Relaxed structures: Cmcm Y3Ge4(001) on Pm-3m HfRu(110)

4 cells of Y3Ge4(001) on 6 of HfRu(110), with [1-10] along [1-11]; the film is strained by +3.8% and −2.1% in the plane and −0.5% along its normal. The learned potential PET-MAD placed the film on the substrate, for up to three pairs of terminations. DFT then relaxed up to 6 Å on each side of the interface, with the rest of the substrate held and the rest of the film rigid, and the same atoms of each slab alone.

The interface (32 Ge, 36 Hf, 36 Ru and 24 Y atoms), relaxed in r2SCAN+rVV10:
128
Lattice="3.2194 4.553 0 -12.8777 9.1059 0 0 0 40.32" pbc="T T F"
Hf -3.214 2.275 7.103
Hf 0.005 2.275 7.103
Hf -9.653 6.828 7.103
Hf -6.434 6.828 7.103
Hf -3.214 6.828 7.103
Hf -9.653 11.381 7.103
Ru -4.824 4.545 7.327
Ru -1.604 4.545 7.327
Ru 1.615 4.545 7.327
Ru -11.262 9.098 7.327
Ru -8.043 9.098 7.327
Ru -4.824 9.098 7.327
Ru -1.609 2.274 9.444
Ru 1.61 2.274 9.444
Hf -6.435 4.552 9.395
Hf -3.216 4.551 9.395
Hf 0.004 4.552 9.395
Ru -8.048 6.827 9.444
Ru -4.829 6.827 9.444
Ru -1.609 6.827 9.444
Hf -12.874 9.104 9.395
Hf -9.655 9.104 9.395
Hf -6.435 9.104 9.395
Ru -8.048 11.38 9.444
Hf -3.219 2.276 11.729
Hf 0 2.276 11.729
Ru -4.829 4.553 11.729
Ru -1.61 4.553 11.729
Ru 1.61 4.553 11.729
Hf -9.658 6.829 11.729
Hf -6.439 6.829 11.729
Hf -3.219 6.829 11.729
Ru -11.268 9.106 11.729
Ru -8.049 9.106 11.729
Ru -4.829 9.106 11.729
Hf -9.658 11.382 11.729
Hf -0.01 0.016 14.01
Ru -1.599 2.282 14.007
Ru 1.606 2.283 14.001
Hf -6.431 4.549 13.992
Hf -3.204 4.552 14.008
Hf 0.003 4.561 14.022
Ru -8.05 6.814 13.986
Ru -4.823 6.829 13.99
Ru -1.597 6.837 13.996
Hf -9.666 9.093 13.986
Hf -6.438 9.088 13.983
Ru -8.058 11.369 13.985
Ru -8.062 9.046 16.246
Ru -11.268 9.074 16.243
Hf -3.183 2.286 16.336
Ru -4.821 4.585 16.267
Ru -1.592 4.575 16.292
Ru 1.626 4.564 16.318
Hf -6.428 6.824 16.279
Hf -3.199 6.844 16.29
Ru -4.835 9.094 16.27
Hf -6.464 11.32 16.252
Hf -9.687 11.356 16.273
Hf 0.003 2.324 16.368
Ru -1.572 6.902 18.402
Ru -8.059 11.24 18.448
Ru -1.577 2.313 18.54
Ru -8.081 6.736 18.506
Ru -4.836 6.912 18.541
Hf -9.696 8.998 18.469
Ru -11.227 11.253 18.544
Hf -9.593 13.601 18.537
Hf -6.409 4.565 18.558
Hf -3.208 4.659 18.592
Hf -6.506 9.067 18.617
Hf 0.123 4.626 18.812
Ge -9.77 7.02 20.592
Ge 2.215 3.397 20.775
Ge -1.79 4.091 20.813
Ge -4.971 5.708 20.841
Ge -7.141 7.232 20.826
Y -1.059 7.256 21.139
Y -0.162 1.717 21.188
Y -9.066 10.09 21.227
Y -4.779 8.889 21.3
Ge 0.422 4.774 21.884
Ge -3.266 6.926 23.012
Ge -11.297 9.228 23.022
Y 2.261 3.207 23.818
Y -1.743 4.341 23.845
Y -5.667 5.434 23.811
Y -6.541 11.272 23.772
Ge -0.969 7.318 24.138
Ge -5.147 8.495 24.116
Ge -8.996 9.628 24.104
Ge -0.306 1.589 24.157
Ge 0.123 3.193 26.084
Ge -3.901 4.331 26.084
Y 0.781 5.993 26.084
Y -3.243 7.131 26.084
Y -7.268 8.269 26.084
Y -11.292 9.408 26.084
Ge -4.706 10.022 26.084
Ge -8.73 11.161 26.084
Ge -0.239 1.614 28.073
Ge -1.043 7.305 28.073
Ge -5.068 8.443 28.073
Ge -9.092 9.582 28.073
Y -1.737 4.34 28.25
Y -5.762 5.478 28.25
Y -6.567 11.169 28.25
Y -10.591 12.307 28.25
Ge 0.686 5.469 29.653
Ge -3.339 6.607 29.653
Ge -7.363 7.745 29.653
Ge -11.387 8.884 29.653
Y -0.109 2.07 31.002
Y -4.133 3.208 31.002
Y -4.938 8.899 31.002
Y -8.962 10.038 31.002
Ge 2.419 3.657 31.175
Ge -1.605 4.795 31.175
Ge -5.629 5.934 31.175
Ge -9.653 7.072 31.175
Y 0.589 4.912 33.133
Y -3.436 6.05 33.133
Y -7.46 7.188 33.133
Y -11.484 8.326 33.133
Ge -1.96 3.348 33.216
Ge -5.985 4.486 33.216
Ge -6.79 10.177 33.216
Ge -10.814 11.315 33.216

The strained slab of Cmcm Y3Ge4(001) alone (32 Ge and 24 Y atoms), relaxed in r2SCAN+rVV10:
56
Lattice="3.2194 4.553 0 -12.8777 9.1059 0 0 0 25.6" pbc="T T F"
Ge 2.396 3.436 6.607
Ge -1.629 4.574 6.608
Ge -5.653 5.714 6.608
Ge -9.677 6.853 6.608
Y -0.119 1.915 7.086
Y -4.143 3.053 7.086
Y -4.948 8.746 7.086
Y -8.972 9.883 7.086
Ge 0.627 4.987 7.795
Ge -3.396 6.127 7.799
Ge -7.42 7.266 7.8
Ge -11.446 8.404 7.799
Y -1.706 4.312 9.711
Y -5.73 5.45 9.711
Y -6.535 11.141 9.711
Y -10.559 12.28 9.71
Ge -0.212 1.613 9.97
Ge -1.017 7.304 9.97
Ge -5.041 8.442 9.969
Ge -9.065 9.581 9.969
Ge 0.154 3.198 11.874
Ge -3.87 4.336 11.874
Y 0.812 5.998 11.874
Y -3.213 7.136 11.874
Y -7.237 8.274 11.874
Y -11.261 9.413 11.874
Ge -4.675 10.027 11.874
Ge -8.7 11.166 11.874
Ge -0.208 1.619 13.864
Ge -1.013 7.31 13.864
Ge -5.037 8.448 13.864
Ge -9.061 9.587 13.864
Y -1.707 4.345 14.041
Y -5.731 5.483 14.041
Y -6.536 11.174 14.041
Y -10.56 12.312 14.041
Ge 0.716 5.474 15.443
Ge -3.308 6.612 15.443
Ge -7.332 7.75 15.443
Ge -11.357 8.889 15.443
Y -0.078 2.075 16.793
Y -4.103 3.213 16.793
Y -4.907 8.904 16.793
Y -8.932 10.043 16.793
Ge 2.45 3.662 16.965
Ge -1.574 4.801 16.965
Ge -5.598 5.939 16.965
Ge -9.623 7.077 16.965
Y 0.619 4.917 18.924
Y -3.405 6.055 18.924
Y -7.429 7.193 18.924
Y -11.454 8.331 18.924
Ge -1.93 3.353 19.007
Ge -5.954 4.491 19.007
Ge -6.759 10.182 19.007
Ge -10.783 11.32 19.007

The interface (32 Ge, 36 Hf, 36 Ru and 24 Y atoms), relaxed in r2SCAN+rVV10:
128
Lattice="3.2194 4.553 0 -12.8777 9.1059 0 0 0 40.32" pbc="T T F"
Hf -3.214 2.275 7.346
Hf 0.005 2.275 7.346
Hf -9.653 6.828 7.346
Hf -6.434 6.828 7.346
Hf -3.214 6.828 7.346
Hf -9.653 11.381 7.346
Ru -4.824 4.545 7.569
Ru -1.604 4.545 7.569
Ru 1.615 4.545 7.569
Ru -11.262 9.098 7.569
Ru -8.043 9.098 7.569
Ru -4.824 9.098 7.569
Hf -6.435 4.552 9.638
Hf -3.216 4.551 9.638
Hf 0.004 4.552 9.638
Hf -12.874 9.104 9.638
Hf -9.655 9.104 9.638
Hf -6.435 9.104 9.638
Ru -1.609 2.274 9.686
Ru 1.61 2.274 9.686
Ru -8.048 6.827 9.686
Ru -4.829 6.827 9.686
Ru -1.609 6.827 9.686
Ru -8.048 11.38 9.686
Hf -3.219 2.276 11.972
Hf 0 2.276 11.972
Ru -4.829 4.553 11.972
Ru -1.61 4.553 11.972
Ru 1.61 4.553 11.972
Hf -9.658 6.829 11.972
Hf -6.439 6.829 11.972
Hf -3.219 6.829 11.972
Ru -11.268 9.106 11.972
Ru -8.049 9.106 11.972
Ru -4.829 9.106 11.972
Hf -9.658 11.382 11.972
Ru 1.598 2.271 14.243
Hf -6.435 4.568 14.245
Hf 3.209 4.552 14.243
Ru -8.037 6.833 14.225
Ru -4.822 6.838 14.233
Hf -9.658 9.104 14.228
Hf -6.432 9.11 14.228
Ru -8.049 11.386 14.221
Ru -1.618 2.263 14.253
Hf -3.219 4.548 14.251
Hf -0.006 4.535 14.26
Ru -1.61 6.827 14.251
Ru -4.817 4.577 16.53
Hf -9.641 6.822 16.498
Hf -0.012 6.795 16.546
Hf -6.417 6.882 16.544
Hf -3.234 6.855 16.527
Ru -11.283 9.091 16.501
Ru -8.034 9.132 16.475
Ru -4.804 9.127 16.521
Hf -9.658 11.373 16.501
Hf -0.017 2.234 16.571
Ru -1.637 4.517 16.552
Ru 1.581 4.522 16.559
Ru -7.97 6.909 18.631
Ru 1.549 2.24 18.716
Ru -1.641 6.802 18.677
Hf -9.652 9.043 18.711
Ru -8.055 11.423 18.681
Hf -3.242 4.574 18.832
Hf -6.35 4.667 18.844
Ru -4.761 6.891 18.799
Ru -1.696 2.165 18.853
Hf -0.122 4.469 18.939
Hf -6.38 9.241 18.895
Hf -9.717 13.506 18.901
Ge -0.311 6.895 20.671
Ge 0.314 1.892 20.8
Ge -8.431 10.078 20.846
Ge -4.633 8.395 20.96
Ge -1.448 3.572 21.52
Y -7.144 7.079 21.488
Y -2.885 6.195 21.706
Y -10.957 8.456 21.72
Ge -5.368 4.5 21.756
Y 1.295 4.922 21.888
Ge -10.237 11.51 21.944
Ge -6.311 9.963 22.064
Y -3.569 3.23 23.766
Ge -5.147 6.032 23.826
Y 0.41 2.112 23.912
Ge -1.007 4.979 23.912
Ge -9.136 7.221 23.859
Y -4.436 8.829 23.956
Y -8.477 10.011 23.96
Ge -9.813 12.959 23.985
Ge -1.416 3.364 25.869
Ge -5.44 4.503 25.869
Ge -6.245 10.194 25.869
Ge -10.269 11.332 25.869
Y 1.11 4.952 26.046
Y -2.915 6.09 26.046
Y -6.939 7.229 26.046
Y -10.963 8.367 26.046
Ge 0.313 1.571 27.414
Ge -3.712 2.709 27.414
Ge -4.516 8.4 27.414
Ge -8.541 9.538 27.414
Y -1.288 3.861 28.786
Y -5.312 4.999 28.786
Y -6.117 10.69 28.786
Y -10.142 11.828 28.786
Ge 1.24 5.448 28.941
Ge -2.784 6.587 28.941
Ge -6.809 7.725 28.941
Ge -10.833 8.863 28.941
Y 0.217 1.014 30.948
Y -0.588 6.705 30.948
Y -4.612 7.843 30.948
Y -8.636 8.982 30.948
Ge 0.863 3.843 30.982
Ge -3.161 4.981 30.982
Ge -7.185 6.12 30.982
Ge -7.99 11.811 30.982
Y -1.287 3.906 32.99
Y -5.311 5.044 32.99
Ge 1.25 5.385 32.998
Ge -2.775 6.523 32.998
Ge -6.799 7.661 32.998
Ge -10.823 8.799 32.998
Y -6.116 10.735 32.99
Y -10.14 11.873 32.99

The strained slab of Cmcm Y3Ge4(001) alone (32 Ge and 24 Y atoms), relaxed in r2SCAN+rVV10:
56
Lattice="3.2194 4.553 0 -12.8777 9.1059 0 0 0 25.6" pbc="T T F"
Ge 0.433 2.14 6.617
Ge -3.591 3.278 6.617
Ge -4.396 8.969 6.617
Ge -8.42 10.107 6.617
Y 1.145 4.985 7.699
Y -2.879 6.123 7.699
Y -6.903 7.262 7.699
Y -10.928 8.4 7.699
Ge -1.414 3.347 7.923
Ge -5.439 4.486 7.923
Ge -6.243 10.177 7.923
Ge -10.268 11.315 7.923
Ge -1.034 4.942 9.819
Ge -5.059 6.08 9.819
Ge -9.083 7.218 9.819
Ge -9.888 12.91 9.819
Y 0.409 2.057 9.956
Y -3.615 3.196 9.956
Y -4.42 8.887 9.956
Y -8.444 10.025 9.956
Ge -1.41 3.357 11.867
Ge -5.434 4.495 11.867
Ge -6.239 10.186 11.867
Ge -10.264 11.325 11.867
Y 1.115 4.945 12.044
Y -2.909 6.083 12.044
Y -6.933 7.221 12.044
Y -10.957 8.359 12.044
Ge 0.318 1.563 13.412
Ge -3.706 2.701 13.412
Ge -4.511 8.393 13.412
Ge -8.535 9.531 13.412
Y -1.282 3.853 14.784
Y -5.307 4.992 14.784
Y -6.112 10.683 14.784
Y -10.136 11.821 14.784
Ge 1.246 5.441 14.939
Ge -2.779 6.579 14.939
Ge -6.803 7.718 14.939
Ge -10.827 8.856 14.939
Y 0.223 1.006 16.945
Y -0.582 6.698 16.945
Y -4.606 7.836 16.945
Y -8.63 8.974 16.945
Ge 0.869 3.836 16.98
Ge -3.155 4.974 16.98
Ge -7.18 6.112 16.98
Ge -7.984 11.803 16.98
Y -1.281 3.898 18.988
Y -5.305 5.037 18.988
Ge 1.255 5.377 18.996
Ge -2.769 6.516 18.996
Ge -6.793 7.654 18.996
Ge -10.818 8.792 18.996
Y -6.11 10.728 18.988
Y -10.134 11.866 18.988

The interface (32 Ge, 36 Hf, 36 Ru and 24 Y atoms), relaxed in r2SCAN+rVV10:
128
Lattice="3.2194 4.553 0 -12.8777 9.1059 0 0 0 40.32" pbc="T T F"
Hf -3.214 2.275 7.019
Hf 0.005 2.275 7.019
Hf -9.653 6.828 7.019
Hf -6.434 6.828 7.019
Hf -3.214 6.828 7.019
Hf -9.653 11.381 7.019
Ru -4.824 4.545 7.242
Ru -1.604 4.545 7.242
Ru 1.615 4.545 7.242
Ru -11.262 9.098 7.242
Ru -8.043 9.098 7.242
Ru -4.824 9.098 7.242
Hf -6.435 4.552 9.311
Hf -3.216 4.551 9.311
Hf 0.004 4.552 9.311
Hf -12.874 9.104 9.311
Hf -9.655 9.104 9.311
Hf -6.435 9.104 9.311
Ru -1.609 2.274 9.359
Ru 1.61 2.274 9.359
Ru -8.048 6.827 9.359
Ru -4.829 6.827 9.359
Ru -1.609 6.827 9.359
Ru -8.048 11.38 9.359
Hf -3.219 2.276 11.645
Hf 0 2.276 11.645
Ru -4.829 4.553 11.645
Ru -1.61 4.553 11.645
Ru 1.61 4.553 11.645
Hf -9.658 6.829 11.645
Hf -6.439 6.829 11.645
Hf -3.219 6.829 11.645
Ru -11.268 9.106 11.645
Ru -8.049 9.106 11.645
Ru -4.829 9.106 11.645
Hf -9.658 11.382 11.645
Ru -1.616 2.27 13.908
Hf -3.218 4.548 13.935
Hf 3.215 4.547 13.9
Hf -0.01 4.556 13.916
Ru -8.032 6.822 13.915
Ru -4.82 6.817 13.927
Ru -1.614 6.824 13.926
Hf -9.655 9.109 13.893
Hf -6.423 9.096 13.899
Hf -3.201 9.079 13.929
Ru -11.268 11.374 13.907
Ru -8.04 11.38 13.905
Hf -0.018 2.26 16.172
Ru -1.616 4.525 16.211
Ru 1.612 4.516 16.164
Hf -6.397 6.794 16.204
Hf -0.013 6.82 16.239
Hf -9.641 6.85 16.165
Ru -11.252 9.087 16.182
Ru -8.034 9.117 16.158
Ru -4.803 9.095 16.188
Hf -9.658 11.384 16.192
Ru -4.825 4.541 16.256
Hf -3.212 6.782 16.294
Ru -1.622 2.166 18.344
Hf -6.388 9.133 18.326
Ru -1.598 6.803 18.385
Ru -8.051 6.895 18.385
Hf -9.549 9.124 18.445
Ru -11.218 11.29 18.392
Hf 0.013 4.426 18.488
Ru -4.828 6.87 18.537
Hf -12.859 9.121 18.453
Ru -7.959 11.405 18.487
Hf -6.488 4.601 18.582
Hf -3.217 4.451 18.727
Ge -6.238 10.878 20.512
Ge -9.878 11.714 20.457
Ge -1.223 4.177 20.924
Ge -5.06 5.291 20.872
Y -1.848 1.321 21.042
Y -2.603 6.948 20.965
Y -6.741 7.816 20.965
Y -10.964 9.044 21.152
Y 0.71 2.966 22.949
Y -8.232 10.811 22.928
Y -3.312 4.083 23.025
Ge -0.795 5.855 23.024
Ge -4.821 6.893 22.962
Ge -8.881 8.016 22.963
Y -4.195 9.707 22.962
Ge -0.05 0.196 23.105
Ge -6.009 10.978 24.939
Ge -1.121 4.199 24.974
Ge -5.197 5.328 24.952
Ge -10.007 12.121 24.983
Y -2.657 6.923 25.145
Y -6.718 8.033 25.126
Y -10.711 9.175 25.135
Y 1.375 5.806 25.165
Ge 0.575 2.418 26.504
Ge -3.449 3.556 26.504
Ge -4.254 9.248 26.504
Ge -8.278 10.386 26.504
Y -1.028 4.731 27.872
Y -5.053 5.87 27.872
Y -9.077 7.008 27.872
Y -9.882 12.699 27.872
Ge -1.722 1.766 28.05
Ge -2.527 7.458 28.05
Ge -6.551 8.596 28.05
Ge -10.575 9.734 28.05
Y 0.477 1.923 29.988
Y -3.547 3.062 29.988
Y -4.352 8.753 29.988
Y -8.376 9.891 29.988
Ge 1.128 4.7 30.088
Ge -2.896 5.839 30.088
Ge -6.921 6.977 30.088
Ge -10.945 8.115 30.088
Ge -1.707 1.781 32
Ge -2.512 7.472 32
Ge -6.536 8.61 32
Ge -10.56 9.748 32
Y -1.051 4.699 32.226
Y -5.075 5.837 32.226
Y -9.1 6.975 32.226
Y -9.904 12.666 32.226
Ge 0.473 1.834 33.315
Ge -3.551 2.973 33.315
Ge -4.356 8.664 33.315
Ge -8.38 9.802 33.315

The strained slab of Cmcm Y3Ge4(001) alone (32 Ge and 24 Y atoms), relaxed in r2SCAN+rVV10:
56
Lattice="3.2194 4.553 0 -12.8777 9.1059 0 0 0 25.6" pbc="T T F"
Ge -1.132 4.174 6.609
Ge -5.157 5.313 6.608
Y 1.417 5.654 6.629
Y -2.607 6.792 6.629
Y -6.632 7.931 6.629
Y -10.656 9.069 6.629
Ge -5.962 11.005 6.608
Ge -9.986 12.142 6.609
Ge -0.744 5.689 8.609
Ge -4.768 6.828 8.609
Ge -8.792 7.966 8.609
Ge -12.817 9.104 8.609
Y 0.686 2.838 8.673
Y -3.338 3.976 8.673
Y -4.143 9.668 8.673
Y -8.167 10.806 8.673
Ge -1.134 4.08 10.663
Ge -5.159 5.218 10.663
Ge -5.963 10.909 10.663
Ge -9.988 12.047 10.663
Y 1.393 5.661 10.824
Y -2.632 6.799 10.824
Y -6.656 7.938 10.824
Y -10.68 9.076 10.824
Ge 0.607 2.296 12.184
Ge -3.417 3.435 12.184
Ge -4.222 9.126 12.184
Ge -8.246 10.264 12.184
Y -0.996 4.61 13.551
Y -5.02 5.748 13.551
Y -9.045 6.886 13.551
Y -9.85 12.578 13.551
Ge -1.69 1.645 13.729
Ge -2.495 7.336 13.729
Ge -6.519 8.474 13.729
Ge -10.543 9.612 13.729
Y 0.51 1.802 15.668
Y -3.515 2.94 15.668
Y -4.32 8.631 15.668
Y -8.344 9.77 15.668
Ge 1.16 4.579 15.767
Ge -2.864 5.717 15.767
Ge -6.888 6.855 15.767
Ge -10.913 7.994 15.767
Ge -1.675 1.659 17.679
Ge -2.479 7.35 17.679
Ge -6.504 8.489 17.679
Ge -10.528 9.627 17.679
Y -1.019 4.577 17.906
Y -5.043 5.715 17.906
Y -9.067 6.854 17.906
Y -9.872 12.545 17.906
Ge 0.506 1.713 18.995
Ge -3.518 2.851 18.995
Ge -4.323 8.542 18.995
Ge -8.348 9.68 18.995
